Relaxed structures from a DFT study of these cases:
- an O vacancy with 2 N in place of 2 O beside it near the interface of amorphous Al2O3 on amorphous InGaZnO4
- an O vacancy near the interface of amorphous Al2O3 on amorphous InGaZnO4

They can include metastable forms and reference structures, such as a clean host or a free molecule. Learned potentials proposed many of the starting structures, and made any amorphous part.

A periodic cell (Al52Ga20In20N2O155Zn20, charge -1, net moment 1 μB), relaxed in r2SCAN:
269
Lattice="11 0 0 0 11 0 0 0 25.6374" pbc="T T T"
O 7.594 9.478 0.246
O 0.291 9.911 0.249
Ga 8.293 3.735 0.31
In 2.578 3.938 0.491
Zn 6.884 0.239 0.611
Zn 3.615 0.511 0.693
O 5.726 7.17 0.652
Ga 5.703 5.287 1.095
O 8.976 5.313 1.075
In 3.594 7.504 1.081
O 1.399 7.699 1.121
In 9.428 9.081 1.101
O 5.884 3.227 1.178
In 10.958 6.126 1.156
O 3.846 5.382 1.311
O 3.099 2.196 1.614
O 9.067 2.646 1.607
Zn 10.968 2.87 1.648
O 3.368 9.743 1.555
O 0.421 0.956 1.754
Zn 1.499 9.622 1.837
O 5.651 0.296 2.159
O 0.927 4.443 2.173
O 9.69 7.494 2.546
Ga 5.82 2.069 2.555
O 8.872 10.507 2.603
O 6.42 5.542 2.881
Zn 8.47 5.756 2.946
Ga 10.446 0.281 3.15
O 4.383 7.689 3.092
Ga 2.89 1.989 3.409
In 4.398 9.875 3.413
Zn 8.846 2.802 3.526
O 0.47 9.685 3.508
O 1.14 6.685 3.685
O 7.173 1.929 3.801
O 4.634 2.646 3.883
Zn 5.047 4.662 4.028
Ga 1.373 4.83 3.953
Ga 10.808 7.925 3.968
O 2.972 0.301 4.074
O 1.679 2.95 4.35
O 9.302 4.5 4.253
Zn 2.956 7.088 4.276
In 6.112 7.328 4.312
O 6.181 9.408 4.364
In 7.612 10.899 4.367
O 10.091 1.452 4.501
O 3.238 5.148 4.554
Zn 1.71 10.136 5.002
O 7.984 6.897 5.06
O 3.076 8.798 5.137
Ga 5.715 2.333 5.516
O 6.223 4.122 5.534
Zn 0.082 2.823 5.624
O 0.817 4.811 5.834
O 10.732 8.044 5.763
O 8.921 10.111 5.793
O 6.648 0.87 6.046
In 8.264 4.961 5.979
O 5.137 6.756 6.134
In 2.762 3.94 6.315
O 4.105 2.223 6.542
Zn 0.327 6.434 6.712
In 8.765 8.192 6.7
O 0.997 10.653 6.734
In 3.972 8.238 6.945
In 9.937 0.442 7.013
Zn 2.735 0.833 7.096
O 9.674 2.575 7.09
O 1.445 2.46 7.155
O 9.462 6.2 7.392
O 4.21 10.327 7.361
Zn 5.628 5.359 7.469
O 1.848 7.525 7.573
O 7.402 4.46 7.835
O 7.004 8.732 7.792
Ga 0.915 9.126 7.811
In 6.391 10.776 7.774
O 3.958 4.437 7.949
O 10.19 8.896 8.426
O 8.374 0.363 8.455
In 7.998 2.558 8.549
Ga 4.34 2.666 8.51
O 5.999 1.849 8.639
In 0.189 3.056 8.764
O 3.28 1.11 9.09
Zn 8.567 5.516 9.055
O 4.204 8.238 9.062
O 10.876 0.976 9.194
O 1.961 9.658 9.328
Ga 3.869 10.137 9.26
O 5.897 6.018 9.421
Zn 2.293 7.489 9.564
O 9.412 3.81 9.672
In 6.29 8.092 9.659
Zn 1.555 0.456 9.943
O 5.657 10.345 9.907
O 1.625 3.866 9.993
Ga 10.021 7.962 10.046
O 8.341 7.138 10.155
In 9.339 0.244 10.433
O 4.453 3.335 10.351
O 0.485 6.923 10.357
Ga 4.69 5.173 10.502
Zn 5.96 1.304 10.576
O 7.869 1.741 10.645
O 3.186 6.333 10.817
Ga 2.799 2.917 11.152
O 9.828 9.397 11.241
O 2.016 1.323 11.561
In 1.173 5.311 11.585
In 8.994 3.061 11.798
O 3.469 9.311 11.834
Zn 7.526 6.562 11.958
O 5.984 8.152 11.973
Ga 4.236 7.358 12.07
O 5.273 5.665 12.237
O 5.094 1.284 12.264
O 10.857 3.735 12.282
O 10.05 1.022 12.374
O 8.138 4.876 12.433
O 2.732 4.087 12.54
Zn 4.885 10.412 12.484
Ga 0.818 1.223 12.938
Ga 9.837 9.049 13.064
O 8.344 7.928 13.243
Ga 2.279 9.101 13.283
O 0.518 8.294 13.449
O 3.173 7.377 13.527
Ga 5.856 2.26 13.64
Zn 4.233 4.612 13.574
N 7.719 2.499 13.714
O 0.705 5.633 13.658
Ga 6.683 8.45 13.814
O 1.49 10.746 13.822
O 6.178 10.2 14.008
Al 0.137 4.026 14.05
Al 8.007 4.315 14.09
O 0.87 2.428 14.287
O 9.546 10.123 14.528
Al 0.621 6.995 14.688
In 9.1 1.221 14.786
O 9.552 4.004 14.883
O 7.419 5.726 14.985
O 3.085 9.274 15.089
O 5.683 7.687 15.242
O 5.231 1.501 15.284
O 4.105 5.721 15.281
Al 3.618 7.542 15.321
O 10.149 7.273 15.619
Al 1.883 10.461 15.574
Al 6.08 10.997 15.601
O 3.048 3.396 15.761
O 1.958 6.806 15.797
Al 5.804 5.756 15.91
Al 9.818 9.056 15.946
Al 1.386 2.505 16.04
O 0.716 4.266 16.061
Al 2.461 5.057 16.083
O 7.721 0.325 16.197
Al 8.545 6.579 16.15
O 2.21 0.983 16.286
O 8.17 8.417 16.282
O 10.522 1.909 16.442
Al 4.587 2.79 16.422
O 0.446 9.684 16.36
Al 9.858 3.623 16.68
N 5.771 4.118 16.689
O 5.476 9.837 16.785
Al 6.525 8.365 16.922
O 8.905 5.152 17.196
O 8.184 2.762 17.252
O 6.773 6.576 17.31
O 3.967 7.682 17.291
Al 7.279 4.202 17.618
O 2.708 10.175 17.735
Al 7.889 1.127 17.767
O 4.261 1.88 17.903
O 2.534 5.209 17.857
Al 4.169 9.335 17.853
O 1.535 2.584 18.044
Al 2.609 1.046 18.133
Al 0.969 9.598 18.078
Al 2.728 6.885 18.315
O 10.343 3.54 18.503
Al 10.876 1.803 18.632
Al 1.159 4.311 18.64
O 1.377 7.961 18.553
O 10.21 9.115 18.615
O 6.483 0.565 18.671
O 9.322 0.801 18.742
O 6.766 8.595 18.71
O 0.856 0.226 18.832
O 0.122 5.766 18.883
Al 7.215 6.851 19.105
Al 9.445 5.075 19.195
O 7.478 4.759 19.31
O 8.949 6.869 19.312
Al 10.709 7.458 19.275
Al 5.094 1.541 19.458
O 4.55 9.37 19.64
Al 9.482 10.316 19.68
Al 6.379 10.02 19.807
O 3.303 0.918 19.909
O 3.453 6.764 19.936
O 1.88 4.253 20.344
O 5.959 6.431 20.301
O 0.437 1.937 20.448
O 5.985 2.829 20.43
O 7.991 10.216 20.535
Al 0.978 0.224 20.719
Al 6.172 4.657 20.741
Al 4.843 7.788 20.733
O 5.549 0.386 20.886
O 9.771 4.736 20.932
O 2.057 9.767 20.854
Al 3.739 10.496 20.942
Al 2.952 5.494 21.043
O 0.111 7.488 21.009
O 10.443 10.406 21.11
Al 1.305 3.008 21.477
O 6.199 8.802 21.471
O 4.388 4.605 21.611
Al 6.596 1.692 21.799
Al 0.059 5.794 21.809
Al 1.667 8.183 21.776
O 3.616 8.246 22.011
Al 7.598 9.628 22.147
O 8.272 2.353 22.235
O 1.83 6.285 22.155
O 7.197 4.881 22.275
Al 8.878 4.205 22.377
O 1.018 0.496 22.542
O 2.705 2.482 22.508
O 0.429 3.978 22.634
O 3.859 10.933 22.751
Al 4.155 3.411 22.904
Al 10.621 10.261 22.886
O 6.991 0.118 23.005
O 9.065 9.085 23
O 5.629 2.454 23.103
O 9.795 5.951 23.093
Al 2.485 0.878 23.324
O 0.772 8.869 23.283
O 5.038 6.44 23.594
Al 4.156 7.907 23.634
Al 6.591 5.76 23.701
Al 5.348 10.822 23.708
Al 9.288 7.471 23.772
Al 8.709 1.724 23.857
O 10.006 0.536 24.19
O 9.314 3.542 24.197
O 7.59 7.166 24.195
Al 0.099 3.927 24.33
O 5.376 9.125 24.257
O 4.071 3.506 24.675
O 2.837 8.034 24.76
O 2.172 0.539 24.985
Al 5.724 2.673 24.998
Al 1.055 8.392 25.017
O 6.697 4.597 25.079
O 5.186 0.841 25.153
O 7.504 1.95 25.163
O 1.003 5.141 25.207
O 10.269 7.67 25.241
Al 6.577 8.221 25.211
O 0.581 2.571 25.349
Al 0.465 0.74 25.52

A periodic cell (Al52Ga20In20N2O155Zn20), relaxed in r2SCAN:
269
Lattice="11 0 0 0 11 0 0 0 25.6374" pbc="T T T"
O 7.607 9.503 0.234
Ga 8.298 3.749 0.342
O 0.297 9.924 0.27
In 2.593 3.936 0.519
Zn 6.897 0.258 0.603
O 5.726 7.197 0.642
Zn 3.644 0.5 0.674
Ga 5.714 5.309 1.111
O 8.996 5.318 1.106
In 3.597 7.511 1.076
O 1.404 7.709 1.12
In 9.428 9.088 1.115
O 5.889 3.223 1.178
In 10.973 6.14 1.18
O 3.858 5.391 1.31
O 3.368 9.74 1.55
O 3.112 2.178 1.61
O 9.072 2.643 1.623
Zn 10.97 2.873 1.668
O 0.433 0.964 1.782
Zn 1.503 9.62 1.86
O 5.64 0.288 2.135
O 0.945 4.439 2.169
Ga 5.804 2.058 2.547
O 9.679 7.505 2.566
O 8.871 10.524 2.596
O 6.429 5.539 2.891
Zn 8.485 5.759 2.982
O 4.386 7.676 3.087
Ga 10.446 0.279 3.166
Ga 2.879 1.975 3.404
In 4.395 9.86 3.409
Zn 8.823 2.79 3.541
O 0.457 9.678 3.518
O 1.111 6.681 3.668
O 7.162 1.905 3.788
O 4.625 2.638 3.876
Ga 1.377 4.83 3.947
Zn 5.055 4.646 4.037
Ga 10.791 7.927 4
O 2.971 0.288 4.071
Zn 2.937 7.078 4.232
O 1.665 2.944 4.341
O 9.311 4.472 4.277
In 6.108 7.305 4.333
In 7.591 10.87 4.343
O 6.172 9.379 4.352
O 3.24 5.145 4.544
O 10.083 1.416 4.554
Zn 1.714 10.121 4.998
O 7.982 6.867 5.089
O 3.055 8.767 5.124
Ga 5.7 2.306 5.505
O 6.226 4.09 5.541
Zn 0.056 2.89 5.612
O 0.824 4.83 5.822
O 10.727 8.039 5.8
O 8.884 10.064 5.775
O 6.617 0.829 6.016
In 8.266 4.922 6.011
O 5.141 6.734 6.158
In 2.758 3.943 6.306
O 4.079 2.209 6.517
Zn 0.319 6.419 6.749
In 8.755 8.168 6.739
O 0.964 10.646 6.705
In 9.914 0.496 6.874
In 3.909 8.177 6.939
Zn 2.678 0.848 7.053
O 1.417 2.487 7.143
O 9.636 2.632 7.053
O 4.216 10.292 7.292
O 9.457 6.173 7.426
Zn 5.616 5.337 7.494
O 1.813 7.52 7.603
In 6.39 10.739 7.749
Ga 0.85 9.119 7.796
O 7.382 4.448 7.864
O 7.035 8.71 7.899
O 3.943 4.411 7.958
O 8.378 0.366 8.361
Ga 4.33 2.645 8.474
O 10.154 8.861 8.492
O 5.987 1.825 8.598
In 7.997 2.538 8.55
In 0.172 3.049 8.766
O 3.259 1.11 9.032
O 10.886 0.96 9.105
Zn 8.575 5.466 9.087
O 4.177 8.215 9.052
Ga 3.814 10.126 9.137
O 1.93 9.683 9.273
O 5.871 5.982 9.45
Zn 2.275 7.526 9.624
O 9.402 3.755 9.698
In 6.26 8.018 9.717
Zn 1.539 0.48 9.928
O 5.559 10.335 9.906
O 1.608 3.841 10.029
Ga 10.004 7.921 10.117
In 9.359 0.154 10.305
O 8.353 7.017 10.288
O 4.507 3.296 10.379
O 0.485 6.908 10.411
Zn 5.932 1.409 10.539
O 7.864 1.64 10.611
Ga 4.709 5.158 10.582
O 3.144 6.267 10.832
Ga 2.821 2.925 11.134
O 9.716 9.356 11.287
O 2.104 1.307 11.551
In 1.195 5.29 11.622
O 3.25 9.167 11.711
In 8.982 2.884 11.861
Zn 4.862 10.189 11.878
O 5.781 8.374 12.04
O 10.177 0.96 12.145
Zn 7.883 6.319 12.14
Ga 4.113 7.311 12.137
O 5.191 1.014 12.252
O 10.776 3.785 12.292
O 5.221 5.745 12.307
O 7.814 4.515 12.494
O 2.782 4.029 12.582
Ga 0.835 1.262 12.865
Ga 9.8 9.079 13.14
O 8.322 7.891 13.236
Ga 2.235 9.148 13.255
O 0.498 8.338 13.388
Zn 4.341 4.413 13.603
O 3.036 7.395 13.591
Ga 6.318 1.216 13.652
N 7.917 2.132 13.74
O 0.644 5.632 13.698
Ga 6.659 8.503 13.754
O 1.488 10.805 13.793
Al 10.95 4.053 14.045
Al 7.6 3.989 14.222
O 6.554 10.279 14.19
O 0.61 2.375 14.324
Al 0.674 7.074 14.633
O 9.525 10.035 14.696
O 7.535 5.784 14.835
N 5.77 3.904 14.932
O 9.38 3.993 14.94
In 9.304 1.131 14.953
O 5.656 7.651 15.132
O 3.097 9.335 15.099
O 5.324 1.204 15.307
Al 5.79 5.741 15.407
O 4.009 5.812 15.413
Al 3.545 7.586 15.367
Al 1.91 10.548 15.51
O 10.229 7.382 15.596
O 2.996 3.437 15.669
Al 4.66 2.744 15.943
Al 8.7 6.571 15.871
O 1.881 6.873 15.871
Al 6.302 10.849 15.874
Al 1.355 2.571 16.006
O 0.657 4.304 16.052
Al 2.449 5.12 16.06
O 2.269 1.089 16.204
Al 9.797 9.054 16.252
O 0.509 9.801 16.337
O 7.905 0.358 16.42
O 8.083 8.183 16.398
O 10.454 2.012 16.607
Al 9.935 3.816 16.667
O 5.559 9.653 16.869
Al 6.382 8.002 16.962
O 8.95 5.335 17.193
O 6.318 6.068 17.15
O 7.631 3.028 17.345
O 3.903 7.771 17.305
O 4.455 2.241 17.706
Al 7.317 4.685 17.673
O 2.525 5.242 17.846
O 2.744 10.403 17.793
Al 7.804 1.367 17.856
Al 4.136 9.407 17.859
Al 2.853 1.313 17.966
O 1.546 2.618 18.032
Al 1.034 9.732 18.02
Al 2.681 6.936 18.302
O 10.079 9.139 18.327
O 10.328 3.661 18.499
O 6.396 0.557 18.565
Al 10.845 1.887 18.624
O 1.395 8.117 18.578
Al 1.184 4.375 18.667
O 6.646 8.323 18.738
O 0.526 0.155 18.917
O 9.204 1.077 18.865
O 0.169 5.878 18.867
Al 9.524 5.193 19.272
Al 10.75 7.575 19.272
Al 5.195 1.693 19.35
O 7.515 5.017 19.395
O 9.037 6.98 19.534
Al 9.576 10.46 19.533
Al 7.315 6.923 19.578
O 4.548 9.456 19.63
O 3.468 1.111 19.704
Al 6.375 10.015 19.731
O 3.458 6.805 19.912
O 8.037 10.149 20.336
O 0.488 1.999 20.424
O 6.085 2.921 20.389
O 1.882 4.319 20.357
O 5.928 6.459 20.565
Al 4.81 7.87 20.729
Al 0.887 0.266 20.752
O 5.607 0.487 20.822
O 2.125 9.949 20.85
Al 3.798 10.717 20.844
Al 6.133 4.689 20.887
O 9.844 4.772 20.96
O 0.207 7.589 20.992
Al 2.969 5.554 21.064
O 10.382 10.406 21.106
O 6.234 8.874 21.388
Al 1.31 3.066 21.494
O 4.366 4.592 21.63
Al 6.64 1.742 21.788
Al 0.104 5.879 21.844
Al 1.72 8.289 21.792
O 3.611 8.267 22.021
Al 7.663 9.696 22.026
O 8.318 2.396 22.243
O 1.855 6.335 22.184
O 7.24 4.898 22.336
Al 8.937 4.252 22.418
O 2.7 2.477 22.488
O 0.958 0.547 22.554
O 3.892 0.012 22.684
O 0.449 4.018 22.669
O 7.021 0.15 22.922
Al 4.139 3.4 22.925
Al 10.59 10.284 22.901
O 9.055 9.109 22.973
O 5.653 2.5 23.078
O 9.803 6.018 23.077
Al 2.467 0.866 23.305
O 0.791 8.932 23.287
O 5.035 6.437 23.607
Al 4.158 7.907 23.642
Al 6.597 5.782 23.749
Al 5.379 10.84 23.654
Al 9.275 7.515 23.785
Al 8.741 1.767 23.871
O 9.997 0.545 24.216
O 9.344 3.579 24.222
O 7.59 7.191 24.211
O 5.384 9.145 24.214
Al 0.133 3.929 24.367
O 4.071 3.49 24.684
O 2.838 8.056 24.757
O 2.184 0.521 24.969
Al 5.737 2.682 25
Al 1.059 8.419 25.025
O 5.213 0.844 25.112
O 6.708 4.62 25.113
O 7.517 1.977 25.154
O 1.022 5.154 25.229
O 10.273 7.7 25.238
Al 6.574 8.259 25.208
O 0.605 2.566 25.369
Al 0.484 0.741 25.543

A periodic cell (Al52Ga20In20N2O155Zn20), relaxed in r2SCAN:
269
Lattice="11 0 0 0 11 0 0 0 25.6374" pbc="T T T"
O 7.6 9.481 0.239
Ga 8.314 3.735 0.316
O 0.301 9.917 0.25
In 2.588 3.945 0.501
Zn 6.938 0.245 0.678
Zn 3.583 0.541 0.695
O 5.74 7.182 0.672
Ga 5.713 5.294 1.077
O 8.998 5.311 1.084
In 3.606 7.514 1.083
O 1.414 7.716 1.135
In 9.435 9.093 1.081
O 5.866 3.224 1.183
In 10.972 6.141 1.172
O 3.859 5.383 1.323
O 3.086 2.202 1.647
O 9.074 2.648 1.63
Zn 10.976 2.88 1.641
O 3.371 9.809 1.601
O 0.415 0.965 1.762
Zn 1.496 9.641 1.843
O 0.933 4.446 2.18
O 5.825 0.289 2.333
O 9.649 7.52 2.542
O 8.829 10.568 2.538
Ga 5.826 2.108 2.582
O 6.416 5.54 2.872
Zn 8.466 5.772 2.938
Ga 10.401 0.303 3.137
O 4.336 7.697 3.08
Ga 2.85 2.018 3.442
Zn 8.877 2.833 3.543
O 0.418 9.705 3.486
In 4.324 9.879 3.489
O 1.075 6.701 3.676
O 7.166 2.075 3.856
O 4.605 2.676 3.886
Zn 4.988 4.689 3.963
Ga 1.319 4.854 3.963
Ga 10.758 7.954 3.967
O 2.942 0.353 4.161
Zn 2.906 7.097 4.247
In 7.452 10.927 4.215
O 9.345 4.537 4.254
In 6.081 7.322 4.271
O 1.638 2.978 4.399
O 6.095 9.383 4.429
O 10.102 1.444 4.544
O 3.192 5.16 4.541
Zn 1.629 10.16 4.994
O 7.937 6.888 5.07
O 2.975 8.809 5.106
Ga 5.693 2.396 5.503
O 6.145 4.208 5.547
Zn 0.082 2.928 5.68
O 8.765 10.119 5.671
O 10.673 8.112 5.762
O 0.804 4.899 5.859
O 6.545 0.87 5.964
In 8.313 4.965 5.985
O 5.001 6.788 6.027
In 2.741 4.047 6.344
O 4.078 2.34 6.564
In 9.818 0.535 6.74
Zn 0.289 6.516 6.744
In 8.694 8.232 6.66
O 0.895 10.741 6.692
In 3.853 8.223 6.926
Zn 2.662 0.916 7.038
O 9.663 2.646 7.042
Zn 5.63 5.338 7.227
O 4.171 10.338 7.25
O 1.457 2.604 7.253
O 9.423 6.255 7.404
O 1.752 7.622 7.605
In 6.389 10.78 7.689
O 7.416 4.419 7.8
O 7.002 8.772 7.844
Ga 0.787 9.225 7.801
O 3.898 4.51 8.065
O 8.397 0.42 8.352
O 10.071 8.929 8.435
Ga 4.333 2.654 8.508
O 6.009 1.846 8.588
In 8.041 2.571 8.557
In 0.207 3.076 8.873
O 3.266 1.121 9.023
Zn 8.543 5.495 9.025
O 5.785 6.117 9.028
O 4.108 8.273 9.056
Ga 3.789 10.181 9.093
O 10.942 1.018 9.183
O 1.879 9.758 9.269
O 9.427 3.829 9.694
Zn 2.163 7.7 9.685
In 6.224 8.047 9.655
Ga 4.43 5.295 9.943
O 5.55 10.347 9.858
Zn 1.589 0.558 10.012
Ga 9.844 7.955 10.02
In 9.411 0.231 10.323
O 4.495 3.403 10.306
O 0.341 6.956 10.309
O 8.222 7.008 10.259
O 1.562 3.762 10.375
Zn 5.997 1.306 10.479
O 7.894 1.7 10.64
O 2.995 6.262 10.762
O 9.694 9.38 11.225
Ga 2.977 2.947 11.392
In 0.923 5.379 11.55
O 2.21 1.291 11.649
O 5.427 6.003 11.64
O 3.158 9.146 11.655
Zn 4.747 10.216 11.845
Ga 4.111 7.318 12.006
In 8.853 2.881 12.052
Zn 7.477 6.272 12.107
O 5.725 8.512 12.08
O 5.207 1.02 12.187
O 10.22 1.088 12.167
O 10.312 4.227 12.442
Zn 5.279 4.292 12.62
O 7.215 4.396 12.743
Ga 0.902 1.164 12.937
O 3.543 3.792 12.858
Ga 9.798 8.914 13.024
O 8.242 7.844 13.122
O 0.531 8.19 13.286
Ga 2.269 9.087 13.291
Ga 6.277 1.175 13.634
O 3.199 7.363 13.554
O 0.999 5.479 13.658
Ga 6.645 8.562 13.75
N 7.852 2.127 13.862
O 1.45 10.699 13.883
Al 10.975 4.092 14.14
O 0.786 2.489 14.187
O 6.533 10.336 14.227
O 9.573 9.985 14.508
Al 7.605 3.958 14.555
Al 0.78 6.945 14.556
O 7.549 5.824 14.882
In 9.295 1.06 14.986
O 9.386 3.917 14.984
O 3.136 9.277 15.061
O 5.771 7.738 15.217
O 5.347 1.334 15.305
O 10.268 7.243 15.432
Al 3.654 7.548 15.367
O 4.178 5.811 15.487
Al 1.969 10.45 15.639
Al 5.896 5.833 15.717
O 3.102 3.411 15.776
O 1.974 6.828 15.797
Al 6.268 10.951 15.902
Al 1.442 2.561 15.975
N 6.192 3.98 15.994
O 0.671 4.261 16.005
Al 2.583 5.091 16.023
Al 8.744 6.513 15.972
Al 9.89 8.973 15.956
O 2.264 1.04 16.22
Al 4.72 2.785 16.191
O 7.929 0.249 16.43
O 8.285 8.244 16.382
O 0.476 9.691 16.375
O 10.59 1.89 16.492
Al 9.886 3.605 16.735
O 5.559 9.737 16.884
Al 6.585 8.229 16.961
O 8.966 5.202 17.184
O 3.941 7.723 17.315
O 8.201 2.819 17.379
O 6.61 6.397 17.352
Al 7.306 4.342 17.488
O 2.751 10.233 17.645
O 4.423 2.051 17.815
O 2.544 5.22 17.823
Al 7.981 1.19 17.921
Al 4.179 9.334 17.888
O 1.596 2.605 18.038
Al 2.731 1.143 18.05
Al 0.996 9.622 18.095
Al 2.732 6.888 18.314
O 10.409 3.552 18.52
Al 1.212 4.332 18.644
O 1.409 7.998 18.589
O 10.227 9.121 18.621
O 6.515 0.549 18.659
Al 10.972 1.812 18.68
O 6.799 8.498 18.741
O 0.906 0.223 18.863
O 9.4 0.862 18.873
O 0.16 5.786 18.895
Al 7.222 6.764 19.139
O 7.432 4.769 19.248
Al 9.488 5.078 19.205
Al 10.721 7.471 19.299
Al 5.173 1.573 19.413
O 8.963 6.84 19.358
O 4.576 9.372 19.653
Al 9.518 10.312 19.706
O 3.441 0.944 19.778
Al 6.41 9.967 19.813
O 3.478 6.755 19.931
O 1.916 4.265 20.349
O 6.03 2.828 20.444
O 5.973 6.412 20.368
O 0.511 1.939 20.473
O 8.017 10.199 20.536
Al 4.857 7.782 20.746
Al 0.987 0.215 20.75
Al 6.177 4.645 20.772
O 5.596 0.39 20.879
O 9.787 4.719 20.938
O 2.133 9.822 20.88
Al 3.813 10.568 20.919
O 0.14 7.505 21.026
Al 2.98 5.504 21.062
O 10.475 10.375 21.135
Al 1.344 3.032 21.494
O 6.213 8.807 21.476
O 4.404 4.59 21.635
Al 6.616 1.679 21.816
Al 0.08 5.801 21.819
Al 1.705 8.197 21.788
O 3.629 8.207 22.026
O 8.29 2.342 22.249
O 1.846 6.284 22.167
Al 7.614 9.626 22.159
O 7.217 4.862 22.292
Al 8.898 4.194 22.388
O 2.731 2.465 22.503
O 1.017 0.493 22.572
O 0.457 3.989 22.646
O 3.899 10.956 22.754
Al 4.173 3.394 22.922
Al 10.635 10.251 22.913
O 7.012 0.115 23.026
O 9.08 9.083 23.016
O 5.642 2.427 23.128
O 9.81 5.946 23.097
Al 2.498 0.866 23.327
O 0.801 8.871 23.294
O 5.052 6.425 23.638
Al 4.173 7.895 23.648
Al 6.611 5.753 23.712
Al 5.372 10.825 23.745
Al 9.302 7.465 23.779
Al 8.715 1.716 23.872
O 10.011 0.532 24.213
O 9.331 3.539 24.207
O 7.605 7.161 24.205
Al 0.114 3.94 24.34
O 5.387 9.12 24.26
O 4.078 3.483 24.692
O 2.858 8.048 24.779
O 2.175 0.543 24.988
Al 5.734 2.654 25.023
Al 1.072 8.395 25.026
O 6.715 4.597 25.098
O 5.213 0.818 25.223
O 7.52 1.953 25.186
O 1.016 5.152 25.222
O 10.289 7.669 25.245
Al 6.587 8.219 25.214
O 0.597 2.58 25.356
Al 0.465 0.748 25.521
